Relaxed structures from a DFT study of interstitial F in amorphous In-Ga oxide (In:Ga = 1:2)

They can include metastable forms and reference structures, such as a clean host or a free molecule. Learned potentials proposed many of the starting structures, and made any amorphous part.

A periodic cell (FGa48In24O108, charge -1), relaxed in r2SCAN:
181
Lattice="13.0655 0 0 0 13.0655 0 0 0 13.0655" pbc="T T T"
Ga 11.75 9.754 0.016
O 4.315 7.64 0.131
O 3.554 10.631 0.052
O 7.395 8.892 0.243
O 7.532 4.082 0.533
O 12.227 8.042 0.535
Ga 1.896 10.035 0.473
Ga 7.586 2.238 0.572
O 3.887 2.589 0.676
O 1.276 0.75 0.908
O 9.38 1.941 0.898
O 11.746 5.243 1.034
O 2.839 5.654 1.058
Ga 0.656 5.183 1.163
O 11.344 11.001 1.327
In 3.355 0.416 1.399
O 6.66 6.541 1.364
O 7.859 12.096 1.361
Ga 12.84 12.316 1.404
O 1.882 8.508 1.495
Ga 3.242 3.945 1.698
O 11.785 2.505 1.796
O 1.418 3.644 1.792
Ga 3.312 7.356 1.777
O 1.386 11.296 1.815
Ga 9.532 11.283 2.011
O 6.655 1.714 2.146
Ga 7.587 5.135 2.058
Ga 7.32 8.463 2.077
O 5.683 9.437 2.063
Ga 12.867 8.023 2.299
Ga 10.413 1.496 2.44
O 8.97 9.608 2.446
O 4.979 12.368 2.377
O 0.612 6.392 2.591
Ga 6.754 12.95 2.631
In 0.608 2.01 2.699
Ga 10.987 5.631 2.731
O 9.258 5.127 2.821
O 10.03 12.803 2.895
O 12.745 0.106 3.028
O 11.135 7.467 2.999
Ga 4.854 10.633 3.138
O 4.24 3.657 3.242
O 4.189 6.888 3.237
O 2.624 1.071 3.255
Ga 5.928 2.844 3.47
O 7.978 7.515 3.519
O 0.098 9.365 3.504
Ga 1.579 10.483 3.472
O 6.933 4.347 3.622
Ga 9.657 8.347 3.836
O 3.275 10.101 3.937
O 11.864 4.726 4.061
O 10.136 2.038 4.211
O 7.629 12.62 4.178
O 1.714 4.104 4.63
In 0.593 5.81 4.613
O 12.841 2.142 4.706
O 5.543 1.603 4.794
In 8.362 5.616 4.784
O 5.566 10.914 4.793
Ga 13.026 0.217 4.888
Ga 3.501 4.113 4.897
O 10.237 9.753 4.917
In 9.62 0.149 4.98
Ga 3.934 7.027 4.997
O 0.947 11.457 4.956
In 3.46 0.776 5.087
Ga 11.222 3.325 5.095
In 12.135 10.412 5.065
O 2.108 7.211 5.241
O 9.71 7.103 5.411
Ga 7.125 11.457 5.574
O 11.554 12.442 5.615
O 9.584 4.181 5.83
O 4.449 5.383 5.803
O 4.918 8.229 5.957
O 1.384 0.652 6.093
O 3.364 2.673 6.068
O 7.521 9.591 6.053
O 7.008 6.291 6.243
In 4.165 10.147 6.152
O 12.624 6.517 6.267
O 8.874 11.816 6.333
In 1.106 2.81 6.393
O 3.69 12.275 6.448
O 8.304 1.498 6.504
Ga 6.391 1.577 6.46
Ga 6.651 8.063 6.572
O 12.862 9.343 6.694
Ga 10.863 6.926 6.783
O 6.749 3.501 6.884
O 12.161 3.451 6.858
In 9.383 9.847 6.881
O 6.477 12.678 6.93
In 1.356 7.931 7.019
Ga 8.613 3.269 7.056
In 1.655 11.773 7.072
Ga 5.842 5.127 7.179
O 1.501 4.83 7.329
O 2.451 9.776 7.347
O 5.048 1.403 7.808
O 10.531 8.4 7.847
Ga 3.779 2.672 7.935
Ga 12.84 5.294 7.88
Ga 4.899 12.507 8.009
O 11.003 5.661 8.137
O 4.983 10.594 8.145
In 8.416 12.975 8.063
O 10.351 0.705 8.281
O 3.155 7.241 8.26
Ga 11.997 9.595 8.274
O 2.058 2.436 8.407
O 4.321 4.386 8.382
O 6.927 8.283 8.387
O 10.637 10.888 8.369
O 0.11 11.514 8.408
Ga 2.713 5.479 8.567
In 11.441 2.584 8.677
O 9.461 3.324 8.722
O 0.429 6.952 8.679
Ga 11.687 12.605 8.697
F 2.64 12.949 8.763
O 6.488 5.658 8.879
O 12.825 1.108 8.978
O 8.082 11.226 9.137
O 7.589 1.205 9.527
In 3.298 8.965 9.454
Ga 1.498 1.19 9.63
O 12.507 4.259 9.629
Ga 7.558 7.078 9.643
In 6.484 10.02 9.589
O 12.684 9.325 9.949
O 5.206 12.7 9.879
Ga 10.835 5.582 9.986
O 9.095 6.19 10.096
Ga 8.745 2.459 10.204
In 5.678 4.444 10.319
O 2.237 5.022 10.269
In 9.679 10.594 10.335
O 2.527 10.696 10.257
Ga 0.3 7.646 10.365
O 8.208 8.863 10.547
O 11.454 12.024 10.538
Ga 6.11 1.071 10.598
In 0.528 11.154 10.559
O 4.91 2.481 10.651
O 4.941 9.25 10.749
O 7.549 3.592 10.98
Ga 0.781 4.022 11.02
O 11.864 6.796 11.032
O 1.173 0.01 11.06
O 1.984 7.923 11.051
O 10.193 1.821 11.181
O 2.006 2.412 11.175
In 4.007 11.684 11.299
O 6.866 6.552 11.45
O 10.487 4.649 11.724
Ga 10.638 0.106 11.763
In 8.475 5.234 11.949
O 9.143 12.097 11.87
Ga 3.652 2.16 11.972
O 12.788 2.776 12.002
O 4.628 5.155 11.987
In 2.769 6.218 11.965
O 10.307 9.493 12.021
O 6.157 11.255 11.973
Ga 8.775 8.402 12.243
O 6.95 1.016 12.344
O 3.873 0.368 12.422
Ga 0.55 1.18 12.351
O 0.828 5.356 12.403
O 0.349 10.432 12.563
Ga 7.49 12.281 12.633
Ga 11.306 6.53 12.781
Ga 5.698 6.411 12.875
In 5.387 9.513 12.932
O 11.997 0.252 13.014
In 11.006 3.062 12.981
O 9.484 6.87 12.991

A periodic cell (FGa48In24O108, charge -1), relaxed in HSE06:
181
Lattice="13.0655 0 0 0 13.0655 0 0 0 13.0655" pbc="T T T"
O 3.541 10.61 0.035
O 4.332 7.655 0.135
O 7.394 8.889 0.242
O 7.552 4.082 0.527
O 12.215 8.051 0.541
Ga 1.884 10.027 0.463
Ga 7.59 2.241 0.58
O 3.86 2.599 0.667
O 1.29 0.764 0.905
O 9.38 1.951 0.913
O 11.744 5.261 1.04
O 2.864 5.653 1.054
Ga 0.637 5.173 1.179
O 11.327 10.998 1.308
In 3.366 0.447 1.404
O 6.66 6.538 1.357
O 7.861 12.111 1.369
Ga 12.817 12.3 1.406
O 1.881 8.504 1.485
Ga 3.237 3.949 1.707
O 11.784 2.494 1.775
O 1.419 3.664 1.844
Ga 3.317 7.36 1.766
O 1.349 11.279 1.798
Ga 7.591 5.139 2.047
Ga 9.526 11.289 2.008
O 6.652 1.722 2.15
Ga 7.325 8.481 2.079
O 5.7 9.466 2.067
Ga 12.869 8.026 2.298
Ga 10.412 1.501 2.442
O 4.983 12.381 2.384
O 8.967 9.621 2.455
O 0.61 6.396 2.597
Ga 6.756 12.958 2.636
In 0.604 1.996 2.673
Ga 10.984 5.639 2.737
O 9.254 5.15 2.822
O 10.03 12.806 2.89
O 12.752 0.103 3.016
O 11.137 7.472 2.996
Ga 4.858 10.647 3.146
O 4.239 3.667 3.247
O 4.166 6.923 3.247
O 2.633 1.064 3.257
Ga 5.929 2.853 3.474
O 7.982 7.527 3.515
O 0.104 9.365 3.504
Ga 1.575 10.494 3.463
O 6.942 4.348 3.608
Ga 9.66 8.345 3.831
O 3.272 10.135 3.924
O 11.864 4.733 4.059
O 10.153 2.023 4.216
O 7.629 12.619 4.182
In 0.592 5.822 4.617
O 12.86 2.142 4.68
O 1.717 4.135 4.671
O 5.542 1.62 4.8
In 8.363 5.618 4.779
O 5.57 10.905 4.804
Ga 13.023 0.219 4.875
Ga 3.503 4.12 4.904
O 10.261 9.739 4.917
In 9.622 0.137 4.97
Ga 3.932 7.037 5.007
O 0.941 11.458 4.95
In 3.452 0.78 5.089
Ga 11.229 3.325 5.084
In 12.151 10.402 5.068
O 2.11 7.203 5.276
O 9.717 7.087 5.399
Ga 7.122 11.465 5.583
O 11.551 12.43 5.58
O 9.576 4.173 5.818
O 4.454 5.388 5.805
O 4.917 8.239 5.965
O 1.373 0.648 6.085
O 3.358 2.671 6.058
O 7.53 9.599 6.077
O 7.01 6.294 6.235
In 4.173 10.159 6.168
O 12.625 6.51 6.267
O 8.875 11.821 6.335
In 1.105 2.81 6.38
O 3.687 12.292 6.448
O 8.302 1.499 6.509
Ga 6.393 1.585 6.462
Ga 6.654 8.065 6.565
O 12.868 9.35 6.704
O 12.16 3.428 6.838
Ga 10.866 6.916 6.774
O 6.757 3.507 6.889
In 9.404 9.854 6.855
O 6.484 12.695 6.929
In 1.37 7.955 7.032
Ga 8.618 3.264 7.051
In 1.651 11.775 7.064
Ga 5.851 5.128 7.179
O 2.457 9.795 7.334
O 1.495 4.816 7.359
O 5.045 1.415 7.804
O 10.533 8.401 7.815
Ga 3.767 2.675 7.922
Ga 12.849 5.31 7.886
Ga 4.908 12.521 8.008
O 11.017 5.664 8.141
O 5.014 10.621 8.123
In 8.417 12.978 8.064
O 10.35 0.691 8.284
O 3.144 7.25 8.298
Ga 11.986 9.587 8.276
O 2.052 2.409 8.383
O 4.311 4.382 8.385
O 6.928 8.26 8.382
O 10.624 10.87 8.384
O 0.106 11.524 8.407
In 11.445 2.581 8.644
Ga 2.709 5.479 8.581
O 9.474 3.302 8.714
O 0.437 6.963 8.673
Ga 11.681 12.6 8.719
F 2.616 12.935 8.766
O 6.476 5.652 8.886
O 12.805 1.112 9
O 8.06 11.261 9.175
O 7.591 1.206 9.531
In 3.289 8.928 9.528
In 6.49 9.998 9.541
Ga 1.484 1.182 9.622
O 12.496 4.249 9.628
Ga 7.564 7.063 9.641
O 12.705 9.317 9.934
O 5.185 12.72 9.886
Ga 10.843 5.566 9.991
O 9.104 6.177 10.084
Ga 8.75 2.455 10.202
In 5.68 4.43 10.314
O 2.219 5.017 10.276
In 9.657 10.6 10.341
O 2.538 10.678 10.276
Ga 0.3 7.638 10.362
O 8.208 8.866 10.53
In 0.54 11.145 10.548
O 11.442 12.01 10.543
Ga 6.114 1.072 10.601
O 4.921 2.484 10.679
O 4.963 9.272 10.739
O 7.556 3.604 10.959
Ga 0.77 4.004 11.022
O 11.883 6.771 11.042
O 1.158 0 11.052
O 1.982 7.886 11.067
O 10.168 1.8 11.209
O 2.002 2.398 11.155
In 4.019 11.681 11.308
O 6.9 6.572 11.457
O 10.479 4.628 11.726
Ga 10.634 0.089 11.769
In 8.481 5.228 11.937
O 9.141 12.084 11.892
Ga 3.638 2.144 11.966
O 12.788 2.753 12.002
O 4.646 5.197 11.953
In 2.763 6.183 11.975
O 10.3 9.484 12.005
O 6.131 11.281 12.022
Ga 8.76 8.395 12.226
O 6.96 1.024 12.346
O 3.857 0.362 12.433
Ga 0.547 1.157 12.35
O 0.845 5.314 12.425
O 0.343 10.405 12.537
Ga 7.487 12.29 12.643
Ga 11.303 6.542 12.788
Ga 5.711 6.436 12.862
In 5.389 9.528 12.946
O 12.003 0.23 13.012
In 11.001 3.038 12.963
O 9.486 6.868 12.963
Ga 11.739 9.753 13.064

A periodic cell (Ga48In24O108), relaxed in r2SCAN:
180
Lattice="13.0655 0 0 0 13.0655 0 0 0 13.0655" pbc="T T T"
O 4.321 7.663 0.115
O 7.386 8.923 0.236
O 7.513 4.086 0.508
O 12.218 8.041 0.535
Ga 1.898 10.056 0.453
Ga 7.573 2.243 0.56
O 3.881 2.692 0.69
O 1.34 0.832 0.944
O 9.368 1.944 0.89
O 11.726 5.261 1.058
O 2.816 5.736 1.081
Ga 0.632 5.245 1.196
O 6.647 6.556 1.335
O 11.307 10.96 1.301
O 7.836 12.089 1.303
In 3.407 0.541 1.432
Ga 12.762 12.262 1.434
O 2.013 8.649 1.619
Ga 3.227 4.034 1.728
O 11.778 2.517 1.785
Ga 3.376 7.422 1.804
O 1.301 11.279 1.785
O 1.407 3.729 1.863
Ga 7.541 5.133 2.037
O 5.633 9.443 2.039
Ga 9.485 11.27 1.99
O 6.614 1.71 2.116
Ga 7.274 8.464 2.071
Ga 12.67 8.009 2.34
O 4.971 12.367 2.334
Ga 10.416 1.489 2.42
O 8.905 9.625 2.5
O 0.571 6.467 2.603
Ga 6.743 12.944 2.59
In 0.614 2.034 2.68
Ga 10.925 5.599 2.737
O 9.209 5.08 2.807
O 10.026 12.789 2.849
O 12.697 0.146 2.984
O 10.999 7.444 2.993
Ga 4.82 10.647 3.126
O 2.638 1.093 3.298
O 4.202 3.672 3.27
O 4.223 6.872 3.256
Ga 5.882 2.832 3.45
Ga 1.562 10.353 3.387
O 7.908 7.501 3.52
O 0.019 9.327 3.509
O 6.884 4.336 3.594
Ga 9.56 8.344 3.889
O 3.258 10.126 3.964
O 11.843 4.737 4.065
O 7.639 12.608 4.125
O 10.132 2.029 4.188
In 0.579 5.819 4.594
O 12.836 2.141 4.682
O 1.691 4.117 4.713
Ga 13.009 0.204 4.823
O 5.52 1.585 4.776
In 8.323 5.558 4.762
O 5.519 11.005 4.784
In 9.624 0.141 4.94
Ga 3.483 4.099 4.938
O 0.912 11.411 4.851
Ga 3.942 7.025 5.011
O 10.219 9.674 5.012
In 3.441 0.744 5.138
Ga 11.228 3.304 5.081
In 12.083 10.402 5.056
O 2.112 7.193 5.253
O 9.663 7.04 5.399
Ga 7.145 11.446 5.516
O 11.549 12.433 5.569
O 9.595 4.166 5.823
O 4.414 5.38 5.847
O 1.353 0.592 6.031
O 4.928 8.233 5.966
O 7.524 9.59 5.958
O 3.352 2.656 6.108
O 6.988 6.274 6.203
In 4.21 10.163 6.169
O 12.636 6.531 6.271
O 8.892 11.814 6.295
Ga 6.414 1.579 6.41
In 1.099 2.74 6.387
O 8.312 1.499 6.483
Ga 6.683 8.053 6.511
O 3.62 12.298 6.611
Ga 10.829 6.859 6.745
O 6.748 3.516 6.839
O 12.97 9.515 6.754
O 12.166 3.415 6.854
In 1.547 11.614 6.914
O 6.513 12.661 6.882
Ga 8.602 3.271 7.039
In 1.374 7.939 7.02
In 9.308 9.867 6.977
Ga 5.833 5.128 7.161
O 2.508 9.743 7.341
O 1.488 4.652 7.495
O 5.147 1.405 7.793
O 10.521 8.356 7.809
Ga 12.852 5.298 7.895
Ga 3.834 2.62 7.965
Ga 4.993 12.49 7.988
In 8.444 12.977 8.024
O 11.002 5.625 8.116
O 5.073 10.584 8.142
O 10.379 0.705 8.25
O 2.229 1.892 8.336
O 3.135 7.229 8.273
O 7.096 8.298 8.303
Ga 11.956 9.466 8.266
O 4.295 4.345 8.425
O 10.748 10.882 8.361
O 0.294 11.833 8.489
Ga 2.728 5.47 8.608
In 11.38 2.655 8.672
O 9.401 3.308 8.722
O 0.398 6.983 8.662
Ga 11.727 12.656 8.735
O 6.447 5.697 8.849
O 8.163 11.126 8.99
O 12.718 1.26 9.253
In 3.325 8.991 9.451
O 7.601 1.123 9.555
Ga 7.586 7.068 9.603
In 6.532 9.969 9.585
O 12.473 4.316 9.676
Ga 1.386 1.33 9.797
O 5.063 12.81 9.844
O 12.761 9.363 9.891
Ga 10.859 5.617 9.98
O 9.103 6.162 10.071
O 2.61 10.84 10.095
Ga 8.72 2.423 10.212
In 5.689 4.493 10.328
O 2.178 5.106 10.309
In 9.72 10.611 10.315
Ga 0.325 7.67 10.362
O 8.221 8.852 10.541
In 0.592 11.187 10.53
Ga 6.078 1.109 10.581
O 4.906 2.534 10.644
O 11.489 12.033 10.552
O 4.996 9.125 10.708
O 7.547 3.591 10.961
O 11.858 6.865 11.017
O 1.289 0.04 11.125
Ga 0.733 4.101 11.084
O 1.998 7.996 11.054
O 10.183 1.841 11.202
O 2.014 2.538 11.173
In 3.975 11.795 11.32
O 6.856 6.513 11.406
Ga 10.649 0.123 11.754
O 10.521 4.707 11.756
O 9.139 12.118 11.806
In 8.48 5.232 11.936
O 6.16 11.267 11.853
Ga 3.66 2.256 11.985
O 4.599 5.173 11.986
In 2.763 6.28 11.993
O 10.314 9.502 11.993
O 12.804 2.793 12.061
Ga 8.775 8.422 12.246
O 6.939 1.027 12.319
Ga 0.54 1.185 12.428
O 0.786 5.443 12.438
O 3.921 0.468 12.451
O 0.371 10.39 12.493
Ga 7.482 12.293 12.573
Ga 5.693 6.426 12.843
Ga 11.293 6.513 12.763
In 5.381 9.531 12.872
O 12.022 0.221 13.02
In 10.99 3.09 12.992
O 9.472 6.885 12.976
Ga 11.77 9.744 13.036
O 3.544 10.646 13.034
